Crystal record: Sc2Br4ICl (Cm)

This crystal was derived from ScBr2I (C2/m; itself a constructed crystal) by replacing 50% of the I by Cl in an ordered pattern.

Method
We optimised the atoms and lattice with plane-wave HSE06+D3 in VASP, keeping the symmetry. For comparison we relaxed it with r2SCAN+D3(BJ) (our DFT code) and the machine-learned potential PET-OMat-S+D3(BJ).

Computing times, on virtual CPUs of a shared AMD EPYC server
Method | k-points | One run
HSE06+D3 (VASP) | 2×2×2 | not given
r2SCAN+D3(BJ) (our DFT code) | 4×4×4 | 57 s on 1 CPU
r2SCAN (Quantum ESPRESSO) | 4×4×4 | not given
sX-LDA (VASP) | 3×3×3 | not given
PET-OMat-S+D3(BJ) | n/a | under 1 s on 1 CPU
One run is the wall time to compute the 8-atom cell from scratch, at fixed geometry with those k-points, plus any analysis of its bands, orbitals and charges, which differs between methods. Semilocal runs correct the energies, forces and stresses of HSE06+D3 (VASP) and sX-LDA (VASP) for a coarse k-mesh, and a single run's time leaves them out.

Spin-orbit coupling is left out of the properties listed below, though the crystal holds I. The formation energy's elemental references include the Br2 molecule and the I2 molecule. HSE06+D3 (VASP): In tests on layered crystals, this functional mostly had a layer's own lattice within 1%, but put the layers 2 to 3% too far apart. The HSE06+D3 k-mesh is coarse, which can put its gap about 0.1 eV off.

Structure
data_Sc2Br4ICl
_symmetry_space_group_name_H-M 'Cm'
_symmetry_Int_Tables_number 8
_cell_length_a 6.764
_cell_length_b 11.727
_cell_length_c 7.019
_cell_angle_alpha 90
_cell_angle_beta 110.04
_cell_angle_gamma 90
loop_
_atom_site_label
_atom_site_fract_x
_atom_site_fract_y
_atom_site_fract_z
Sc1 0.4943 0.3332 0.994
Br1 0.2283 0.1828 0.7599
Br2 0.249 0.3251 0.2184
Cl1 0.8048 0 0.7897
I1 0.252 0 0.2657

Properties
Band gap (eV): HSE06+D3 gives 3.84, r2SCAN+D3(BJ) gives 2.86
Formation energy (eV/atom): r2SCAN+D3(BJ) gives −2.151, PET-OMat-S+D3(BJ) gives −2.011
Volume per atom (Å³): HSE06+D3 gives 32.69, r2SCAN+D3(BJ) gives 31.27, PET-OMat-S+D3(BJ) gives 30.96
Bulk modulus (GPa): PET-OMat-S+D3(BJ) gives 15

In HSE06+D3 the gap is indirect; the valence edge is mainly I p and Br p; the conduction edge is mainly Sc d.

Stability
At 0 K, HSE06+D3 finds no imaginary vibration at the zone centre. Its HSE06+D3 energy of mixing from ScBr2I and ScBr2Cl in the C2/m structure is +3 meV/atom.